Relaxed structures: Cmcm Zr3AlN(021) on Fm-3m TiN(100)

2 cells of Zr3AlN(021) on 8 of TiN(100), with [100] along [01-3]; the film is strained by +1.6% and −1.7% in the plane and +0.2% along its normal. The learned potential PET-MAD placed the film on the substrate, for up to three pairs of terminations. DFT then relaxed up to 6 Å on each side of the interface, with the rest of the substrate held and the rest of the film rigid, and the same atoms of each slab alone.

The interface (12 Al, 60 N, 48 Ti and 36 Zr atoms), relaxed in r2SCAN+rVV10:
156
Lattice="2.9929 5.9858 0 -8.9787 5.9858 0 0 0 40.32" pbc="T T F"
N -2.991 2.993 7.182
N 0.001 2.993 7.182
N -8.977 5.985 7.182
N -5.984 5.985 7.182
N -2.991 5.985 7.182
N 0.001 5.985 7.182
N -5.984 8.978 7.182
N -2.992 8.978 7.182
Ti -1.496 1.494 7.365
Ti -4.489 4.487 7.365
Ti -1.496 4.487 7.365
Ti 1.496 4.487 7.365
Ti -7.482 7.48 7.365
Ti -4.489 7.48 7.365
Ti -1.496 7.48 7.365
Ti -4.489 10.473 7.365
N -1.497 1.495 9.346
N -4.49 4.488 9.346
N -1.497 4.488 9.346
N 1.496 4.488 9.346
N -7.482 7.48 9.346
N -4.49 7.481 9.346
N -1.497 7.481 9.346
N -4.49 10.473 9.346
Ti -2.995 2.991 9.366
Ti -0.002 2.991 9.366
Ti -5.988 5.984 9.366
Ti -2.995 5.984 9.366
Ti -0.002 5.984 9.366
Ti 2.991 5.984 9.366
Ti -5.988 8.977 9.366
Ti -2.995 8.977 9.366
Ti -1.499 1.496 11.446
Ti -4.492 4.489 11.446
Ti -1.499 4.489 11.446
Ti 1.494 4.489 11.446
Ti -7.485 7.482 11.446
Ti -4.492 7.482 11.446
Ti -1.499 7.482 11.446
Ti -4.492 10.475 11.446
N -2.993 2.992 11.475
N -0.001 2.992 11.475
N -5.986 5.984 11.475
N -2.993 5.984 11.475
N -0.001 5.985 11.475
N 2.992 5.984 11.475
N -5.986 8.977 11.475
N -2.993 8.977 11.475
N -7.484 7.482 13.549
N -4.489 10.476 13.54
N -1.502 1.496 13.562
Ti -2.999 2.983 13.59
Ti -0.013 2.995 13.589
N -4.483 4.485 13.562
N -1.5 4.485 13.563
N 1.489 4.491 13.553
Ti -5.979 5.985 13.586
Ti -2.983 5.985 13.604
Ti 0.002 5.99 13.584
Ti 2.985 5.988 13.585
N -4.486 7.481 13.555
N -1.495 7.479 13.57
Ti -5.989 8.977 13.58
Ti -2.986 8.975 13.591
N -5.976 5.982 15.635
N -5.988 8.989 15.636
N 0.001 0.005 15.661
Ti -1.492 1.499 15.689
N -2.993 2.984 15.723
N 0 2.991 15.673
Ti -4.466 4.477 15.701
Ti -1.502 4.479 15.688
Ti 1.474 4.499 15.675
N -2.992 5.977 15.692
N -0.006 5.987 15.694
Ti -7.478 7.486 15.664
Ti -4.487 7.486 15.678
Ti -1.501 7.465 15.719
N -2.987 8.979 15.664
Ti -4.487 10.483 15.654
Ti -5.976 5.968 17.629
Ti -6.001 9.035 17.629
Ti -0.021 3 17.709
Ti -2.974 5.964 17.705
Ti 2.978 5.988 17.676
Ti -2.983 9.01 17.693
Ti -3.01 2.881 17.81
N -1.51 4.476 17.805
N 1.476 4.477 17.827
Ti 0.037 6.006 17.777
N -4.482 10.488 17.777
N -1.433 1.495 17.875
N -4.468 4.496 17.875
N -7.424 7.49 17.892
N -4.52 7.502 17.938
N -1.569 7.472 17.952
Al -1.504 4.303 19.851
Zr -5.951 7.508 19.97
Zr -4.504 10.54 19.951
Zr 1.43 4.298 20.13
Zr -4.472 4.743 20.133
Zr -2.721 7.667 20.199
Zr -0.326 1.392 20.291
Al -0.08 6.611 20.44
N -7.558 8.333 21.383
N -6.015 11.291 21.463
Zr -3.141 2.639 22.311
Zr -1.716 5.618 22.433
Zr -7.302 6.325 22.475
Al -4.398 6.747 22.451
Zr -5.82 9.301 22.489
Al -2.888 9.724 22.465
Zr -0.008 3.001 22.997
Zr 1.48 6.002 23.002
N -2.022 3.883 23.804
N -0.518 6.917 23.807
Zr -4.018 4.79 24.566
Zr -2.518 7.79 24.567
Al 0.362 0.96 24.975
Al 1.859 3.952 24.975
Zr -2.337 2.183 25.228
Zr -0.841 5.176 25.228
Zr -5.722 7.445 25.194
Zr -4.225 10.438 25.194
N -5.462 5.478 26.226
N -3.965 8.47 26.226
Zr 0.392 2.781 27.216
Zr 1.888 5.774 27.216
Zr -5.203 3.51 27.253
Zr -3.706 6.503 27.253
Al -2.31 4.007 27.467
Al -0.813 7 27.467
Zr -6.926 6.166 27.87
Zr -5.43 9.159 27.87
N 0.074 1.068 28.659
N 1.571 4.061 28.659
Zr -1.913 1.979 29.398
Zr -0.417 4.972 29.398
Al -5.034 7.146 29.852
Al -3.538 10.139 29.852
Zr -3.652 4.644 30.067
Zr -2.156 7.637 30.067
Zr -7.752 8.342 30.093
Zr -6.255 11.335 30.093
N -3.35 2.648 31.035
N -1.853 5.641 31.035
Zr -1.582 3.658 32.01
Zr -0.085 6.651 32.01
Zr -6.386 5.981 32.257
Zr -4.89 8.974 32.257
Al -0.218 1.148 32.36
Al 1.278 4.141 32.36
Zr -4.698 3.298 32.753
Zr -3.202 6.291 32.753
N -4.992 7.162 33.178
N -3.496 10.155 33.178

The strained slab of Cmcm Zr3AlN(021) alone (12 Al, 12 N and 36 Zr atoms), relaxed in r2SCAN+rVV10:
60
Lattice="2.9929 5.9858 0 -8.9787 5.9858 0 0 0 26.88" pbc="T T F"
Zr -5.984 7.531 6.771
Zr -4.488 10.524 6.771
Al -1.55 3.748 7.027
Al -0.054 6.741 7.027
Zr -0.172 1.231 7.288
Zr 1.325 4.224 7.288
Zr -4.402 4.928 7.343
Zr -2.906 7.921 7.343
N -7.447 8.251 8.314
N -5.951 11.244 8.314
Zr -3.184 2.616 9.23
Zr -1.688 5.609 9.23
Zr -7.239 6.296 9.392
Zr -5.742 9.289 9.392
Al -4.375 6.791 9.482
Al -2.878 9.784 9.482
Zr -0.001 2.981 9.895
Zr 1.496 5.974 9.895
N -1.989 3.886 10.691
N -0.493 6.879 10.691
Zr -3.988 4.786 11.474
Zr -2.491 7.779 11.474
Al 0.378 0.955 11.882
Al 1.875 3.947 11.882
Zr -2.322 2.178 12.135
Zr -0.825 5.171 12.135
Zr -5.706 7.44 12.101
Zr -4.21 10.433 12.101
N -5.446 5.472 13.133
N -3.95 8.465 13.133
Zr 0.407 2.776 14.123
Zr 1.904 5.769 14.123
Zr -5.187 3.505 14.16
Zr -3.691 6.498 14.16
Al -2.294 4.002 14.374
Al -0.798 6.995 14.374
Zr -6.911 6.161 14.778
Zr -5.414 9.154 14.778
N 0.09 1.063 15.566
N 1.586 4.056 15.566
Zr -1.897 1.974 16.305
Zr -0.401 4.967 16.305
Al -5.018 7.141 16.759
Al -3.522 10.134 16.759
Zr -3.637 4.639 16.975
Zr -2.14 7.632 16.975
Zr -7.736 8.337 17.001
Zr -6.24 11.33 17.001
N -3.334 2.643 17.942
N -1.838 5.636 17.942
Zr -1.566 3.653 18.917
Zr -0.07 6.646 18.917
Zr -6.37 5.976 19.164
Zr -4.874 8.969 19.164
Al -0.202 1.143 19.267
Al 1.294 4.136 19.267
Zr -4.682 3.293 19.66
Zr -3.186 6.286 19.66
N -4.977 7.157 20.086
N -3.48 10.15 20.086

The interface (12 Al, 60 N, 48 Ti and 36 Zr atoms), relaxed in r2SCAN+rVV10:
156
Lattice="2.9929 5.9858 0 -8.9787 5.9858 0 0 0 38.4" pbc="T T F"
N -2.991 2.993 6.542
N 0.001 2.993 6.542
N -8.977 5.985 6.542
N -5.984 5.985 6.542
N -2.991 5.985 6.542
N 0.001 5.985 6.542
N -5.984 8.978 6.542
N -2.992 8.978 6.542
Ti -1.496 1.494 6.725
Ti -4.489 4.487 6.725
Ti -1.496 4.487 6.725
Ti 1.496 4.487 6.725
Ti -7.482 7.48 6.725
Ti -4.489 7.48 6.725
Ti -1.496 7.48 6.725
Ti -4.489 10.473 6.725
N -1.497 1.495 8.706
Ti -2.995 2.991 8.726
Ti -0.002 2.991 8.726
N -4.49 4.488 8.706
N -1.497 4.488 8.706
N 1.496 4.488 8.706
Ti -5.988 5.984 8.726
Ti -2.995 5.984 8.726
Ti -0.002 5.984 8.726
Ti 2.991 5.984 8.726
N -7.482 7.48 8.706
N -4.49 7.481 8.706
N -1.497 7.481 8.706
Ti -5.988 8.977 8.726
Ti -2.995 8.977 8.726
N -4.49 10.473 8.706
Ti -1.499 1.496 10.806
N -2.993 2.992 10.835
N -0.001 2.992 10.835
Ti -4.492 4.489 10.806
Ti -1.499 4.489 10.806
Ti 1.494 4.489 10.806
N -5.986 5.984 10.835
N -2.993 5.984 10.835
N -0.001 5.985 10.835
N 2.992 5.984 10.835
Ti -7.485 7.482 10.806
Ti -4.492 7.482 10.806
Ti -1.499 7.482 10.806
N -5.986 8.977 10.835
N -2.993 8.977 10.835
Ti -4.492 10.475 10.806
N -1.498 1.487 12.922
Ti -2.993 2.985 12.941
Ti 0.006 2.993 12.95
N -4.495 4.488 12.901
N -1.497 4.487 12.915
N 1.496 4.489 12.927
Ti -5.994 5.988 12.944
Ti -2.999 5.989 12.944
Ti 0.002 5.976 12.943
Ti 2.988 5.979 12.941
N -7.488 7.48 12.928
N -4.494 7.487 12.915
N -1.5 7.479 12.912
Ti -2.999 8.988 12.947
N -4.495 10.476 12.924
Ti -5.991 8.976 12.962
N -2.993 2.983 14.997
Ti -4.484 4.501 15.005
N -5.996 5.996 15.025
N -2.993 5.989 15.018
N -0.007 5.979 15.041
Ti -4.504 7.503 15.034
Ti -1.504 7.473 15.038
N -2.999 8.985 15.036
Ti -1.474 1.472 15.052
N -0.007 2.98 15.055
Ti -1.504 4.479 15.056
Ti 1.48 4.481 15.057
N 2.988 5.981 15.058
Ti -7.484 7.486 15.066
N -5.996 8.987 15.06
Ti -4.504 10.484 15.068
Ti -3.025 2.919 16.982
Ti -3.032 6.032 17.025
Ti -0.026 3.013 17.109
Ti -5.928 5.961 17.069
Ti -0.044 5.963 17.123
Ti -5.993 9.003 17.138
Ti -2.947 9.011 17.068
N -1.491 1.481 17.181
N -4.451 4.493 17.156
N -1.572 4.471 17.155
Ti 2.949 5.982 17.208
N -7.466 7.475 17.182
N -4.48 7.512 17.192
N -1.513 7.49 17.205
N -4.474 10.481 17.178
N 1.442 4.48 17.259
N 2.942 5.96 19.242
Zr -2.189 4.394 19.286
Al -4.303 7.739 19.306
N -5.881 8.948 19.324
Zr -7.303 7.415 19.439
Zr -4.539 10.495 19.429
Zr -1.35 1.617 19.492
Zr -1.274 7.335 19.453
Zr 1.244 4.467 19.665
Al -4.946 5.323 19.695
N -2.871 2.538 20.875
N -1.284 5.515 20.882
Zr -4.821 3.376 21.629
Zr -3.27 6.395 21.727
Al 2.721 5.724 21.853
Al 0.927 2.449 21.983
Zr -1.609 3.763 22.194
Zr -0.058 6.721 22.201
Zr -5.094 9.011 22.213
Zr -6.428 5.99 22.279
N -4.744 7.066 23.291
N -3.284 10.008 23.279
Zr -0.367 1.34 24.254
Zr 1.129 4.333 24.254
Zr -4.465 5.062 24.291
Zr -2.969 8.055 24.291
Al -3.069 2.567 24.505
Al -1.572 5.56 24.505
Zr -6.189 7.719 24.909
Zr -4.692 10.712 24.909
N 0.806 2.633 25.694
N 2.302 5.626 25.694
Zr -1.177 3.533 26.476
Zr 0.319 6.526 26.476
Al -5.79 5.692 26.876
Al -4.294 8.685 26.876
Zr -4.392 3.199 27.095
Zr -2.896 6.192 27.095
Zr -8.49 6.916 27.129
Zr -6.994 9.909 27.129
N -2.643 4.22 28.115
N -1.147 7.213 28.115
Zr -5.789 7.529 29.082
Zr -4.293 10.522 29.082
Zr -2.392 2.258 29.224
Zr -0.896 5.251 29.224
Al 0.468 2.779 29.303
Al 1.964 5.772 29.303
Zr -4.136 4.915 29.734
Zr -2.639 7.908 29.734
N -6.081 5.809 30.532
N -4.584 8.802 30.532
Zr -8.081 6.725 31.218
Zr -6.584 9.718 31.218
Al -3.764 2.89 31.798
Zr -0.839 3.347 31.84
Al -2.268 5.883 31.798
Zr 0.658 6.34 31.84
Zr -4.977 7.139 31.908
Zr -3.481 10.132 31.908

The strained slab of Cmcm Zr3AlN(021) alone (12 Al, 12 N and 36 Zr atoms), relaxed in r2SCAN+rVV10:
60
Lattice="2.9929 5.9858 0 -8.9787 5.9858 0 0 0 26.88" pbc="T T F"
N -8.301 6.807 6.908
N -6.807 9.796 6.907
Zr -6.61 7.825 7.407
Zr -5.12 10.821 7.406
Zr -2.479 4.107 7.588
Zr -0.981 7.102 7.588
Al -5.142 5.267 7.697
Al -3.632 8.286 7.698
Zr -0.844 1.501 8.095
Zr 0.652 4.492 8.095
N -2.853 2.429 8.944
N -1.358 5.423 8.941
Zr -4.806 3.316 9.776
Zr -3.314 6.311 9.767
Al 1.049 2.475 10.104
Al 2.544 5.468 10.104
Zr -6.508 5.966 10.324
Zr -5.011 8.96 10.324
Zr -1.665 3.698 10.376
Zr -0.169 6.689 10.376
N -4.786 7 11.368
N -3.289 9.993 11.369
Zr -0.422 1.305 12.353
Zr 1.074 4.298 12.353
Zr -4.52 5.027 12.39
Zr -3.024 8.019 12.39
Al -3.124 2.531 12.604
Al -1.627 5.524 12.604
Zr -6.244 7.683 13.008
Zr -4.747 10.676 13.008
N 0.751 2.597 13.793
N 2.247 5.59 13.793
Zr -1.232 3.497 14.576
Zr 0.265 6.49 14.576
Al -5.845 5.656 14.976
Al -4.349 8.649 14.976
Zr 0.433 0.894 15.228
Zr -4.447 3.163 15.194
Zr 1.93 3.887 15.228
Zr -2.951 6.156 15.194
N -2.698 4.184 16.215
N -1.202 7.177 16.215
Zr -5.844 7.493 17.181
Zr -4.348 10.486 17.181
Zr -2.447 2.222 17.323
Zr -0.951 5.215 17.323
Al 0.413 2.743 17.402
Al 1.91 5.736 17.402
Zr -4.191 4.879 17.833
Zr -2.694 7.872 17.833
N -6.136 5.773 18.631
N -4.639 8.766 18.631
Zr -8.135 6.69 19.317
Zr -6.639 9.682 19.317
Al -3.819 2.855 19.897
Zr -0.893 3.311 19.939
Al -2.322 5.848 19.897
Zr 0.603 6.304 19.939
Zr -5.032 7.103 20.007
Zr -3.535 10.096 20.007

The interface (12 Al, 60 N, 48 Ti and 36 Zr atoms), relaxed in r2SCAN+rVV10:
156
Lattice="2.9929 5.9858 0 -8.9787 5.9858 0 0 0 40.32" pbc="T T F"
N -2.991 2.993 7.37
N 0.001 2.993 7.37
N -8.977 5.985 7.37
N -5.984 5.985 7.37
N -2.991 5.985 7.37
N 0.001 5.985 7.37
N -5.984 8.978 7.37
N -2.992 8.978 7.37
Ti -1.496 1.494 7.553
Ti -4.489 4.487 7.553
Ti -1.496 4.487 7.553
Ti 1.496 4.487 7.553
Ti -7.482 7.48 7.553
Ti -4.489 7.48 7.553
Ti -1.496 7.48 7.553
Ti -4.489 10.473 7.553
N -1.497 1.495 9.534
N -4.49 4.488 9.534
N -1.497 4.488 9.534
N 1.496 4.488 9.534
N -7.482 7.48 9.534
N -4.49 7.481 9.534
N -1.497 7.481 9.534
N -4.49 10.473 9.534
Ti -2.995 2.991 9.554
Ti -0.002 2.991 9.554
Ti -5.988 5.984 9.554
Ti -2.995 5.984 9.554
Ti -0.002 5.984 9.554
Ti 2.991 5.984 9.554
Ti -5.988 8.977 9.554
Ti -2.995 8.977 9.554
Ti -1.499 1.496 11.634
Ti -4.492 4.489 11.634
Ti -1.499 4.489 11.634
Ti 1.494 4.489 11.634
Ti -7.485 7.482 11.634
Ti -4.492 7.482 11.634
Ti -1.499 7.482 11.634
Ti -4.492 10.475 11.634
N -2.993 2.992 11.663
N -0.001 2.992 11.663
N -5.986 5.984 11.663
N -2.993 5.984 11.663
N -0.001 5.985 11.663
N 2.992 5.984 11.663
N -5.986 8.977 11.663
N -2.993 8.977 11.663
N -4.493 4.488 13.734
N -7.485 7.485 13.749
N -1.499 7.478 13.745
N -4.495 10.473 13.75
Ti 0.005 0.009 13.777
N -1.496 1.502 13.76
Ti -2.994 2.999 13.764
Ti -0.002 2.994 13.77
N -1.495 4.493 13.751
N 1.496 4.489 13.754
Ti -5.989 5.985 13.761
Ti -3.002 5.976 13.768
Ti -0.001 5.986 13.767
N -4.492 7.481 13.753
Ti -5.994 8.975 13.757
Ti -2.996 8.977 13.773
Ti -4.5 4.482 15.834
N -0.005 0.011 15.868
Ti -1.517 1.503 15.909
N -2.997 2.994 15.871
N 0.001 3.003 15.883
Ti -1.489 4.486 15.875
Ti 1.51 4.497 15.902
N -5.998 5.986 15.858
N -2.997 5.985 15.869
N 0.003 5.987 15.873
Ti -7.489 7.505 15.875
Ti -4.501 7.465 15.895
Ti -1.49 7.478 15.863
N -5.976 8.986 15.868
N -3.004 8.97 15.86
Ti -4.49 10.476 15.873
Ti 0.016 0.064 17.889
Ti -3.007 5.903 17.92
Ti -0.047 5.997 17.943
N -1.526 7.486 17.93
Ti -2.955 8.973 17.882
Ti -2.982 3.036 17.951
Ti -0.054 3.045 17.961
N -4.496 4.473 17.992
N 1.548 4.512 17.966
Ti -5.975 5.956 17.97
N -4.482 7.438 17.993
N -7.514 7.518 17.997
Ti -5.957 8.932 17.996
N -4.459 10.473 17.997
N -1.557 1.523 18.058
N -1.482 4.508 18.07
N -6.182 6.123 19.943
Al -1.723 7.373 19.982
Zr 1.922 4.655 20.14
N -5.829 8.958 20.08
Zr -4.566 7.32 20.244
Zr -7.716 7.625 20.299
Zr -1.942 1.486 20.405
Zr -4 10.362 20.423
Al -3.792 3.827 20.538
Zr -1.015 4.513 20.623
N -0.519 2.386 21.798
N 0.804 5.435 21.824
Zr -2.208 8.58 22.736
Zr -0.322 0.342 22.791
Zr -3.627 5.556 22.784
Zr 1.105 3.389 22.86
Al -6.389 6.808 22.983
Al -4.93 9.8 23.073
Zr -2.04 3.008 23.387
Zr -0.533 6.039 23.419
N -4.059 3.895 24.189
N -2.56 6.908 24.183
Zr -6.02 4.795 24.978
Zr -4.524 7.788 24.978
Al -0.159 3.962 25.378
Al 1.338 6.955 25.378
Zr -2.858 5.185 25.631
Zr -7.739 7.454 25.596
Zr -1.362 8.178 25.631
Zr -6.243 10.447 25.596
N -7.479 5.487 26.628
N -5.983 8.48 26.628
Zr -1.626 2.79 27.619
Zr -0.13 5.783 27.619
Zr -5.724 6.512 27.656
Zr -4.227 9.505 27.656
Al -4.327 4.017 27.87
Al -2.831 7.01 27.87
Zr 0.053 0.175 28.316
Zr 1.549 3.168 28.316
N -0.455 4.072 29.057
N 1.041 7.065 29.057
Zr -2.439 4.979 29.852
Zr -0.942 7.972 29.852
Al -7.047 7.148 30.298
Al -5.551 10.141 30.298
Zr -5.686 4.653 30.365
Zr -4.19 7.646 30.365
Zr -0.766 2.35 30.52
Zr 0.73 5.343 30.52
N -3.968 5.693 31.408
N -2.472 8.685 31.408
Zr -8.524 6.024 32.449
Zr -7.027 9.017 32.449
Zr -3.786 3.757 32.487
Zr -2.29 6.75 32.487
Al -0.897 4.223 32.735
Al 0.599 7.216 32.735
Zr -5.459 6.415 32.954
Zr -3.962 9.408 32.954

The strained slab of Cmcm Zr3AlN(021) alone (12 Al, 12 N and 36 Zr atoms), relaxed in r2SCAN+rVV10:
60
Lattice="2.9929 5.9858 0 -8.9787 5.9858 0 0 0 26.88" pbc="T T F"
N -6.429 6.818 6.824
N -4.932 9.811 6.824
Zr 0.767 1.685 7.295
Zr 2.264 4.678 7.295
Al -3.693 3.833 7.609
Al -2.198 6.822 7.609
Zr -6.513 4.997 7.76
Zr -5.017 7.99 7.76
Zr -0.865 4.331 7.957
Zr 0.631 7.324 7.957
N -0.626 2.355 8.947
N 0.87 5.348 8.947
Zr -0.322 0.355 9.944
Zr 1.175 3.348 9.944
Zr -3.685 5.627 9.851
Zr -2.188 8.62 9.85
Al -6.419 6.834 10.137
Al -4.922 9.827 10.137
Zr -2.062 3.026 10.575
Zr -0.566 6.019 10.575
N -4.054 3.936 11.315
N -2.558 6.929 11.315
Zr -6.019 4.817 12.106
Zr -4.523 7.81 12.106
Al -0.157 3.984 12.506
Al 1.339 6.977 12.506
Zr -7.738 7.477 12.725
Zr -6.241 10.47 12.725
Zr -2.857 5.207 12.759
Zr -1.361 8.2 12.759
N -7.478 5.509 13.757
N -5.981 8.502 13.757
Zr -1.625 2.812 14.747
Zr -0.128 5.805 14.747
Zr -5.722 6.534 14.784
Zr -4.226 9.527 14.784
Al -4.326 4.039 14.998
Al -2.829 7.032 14.998
Zr 0.054 0.197 15.444
Zr 1.551 3.19 15.444
N -0.454 4.094 16.185
N 1.043 7.087 16.185
Zr -2.437 5.001 16.98
Zr -0.941 7.994 16.98
Al -7.046 7.171 17.426
Al -5.55 10.164 17.426
Zr -5.685 4.675 17.493
Zr -4.188 7.668 17.493
Zr -0.765 2.372 17.648
Zr 0.732 5.365 17.648
N -3.967 5.715 18.536
N -2.47 8.708 18.536
Zr -3.785 3.779 19.616
Zr -8.522 6.046 19.577
Zr -2.289 6.772 19.616
Zr -7.026 9.039 19.577
Al -0.896 4.245 19.863
Al 0.601 7.238 19.863
Zr -5.457 6.437 20.082
Zr -3.961 9.43 20.082
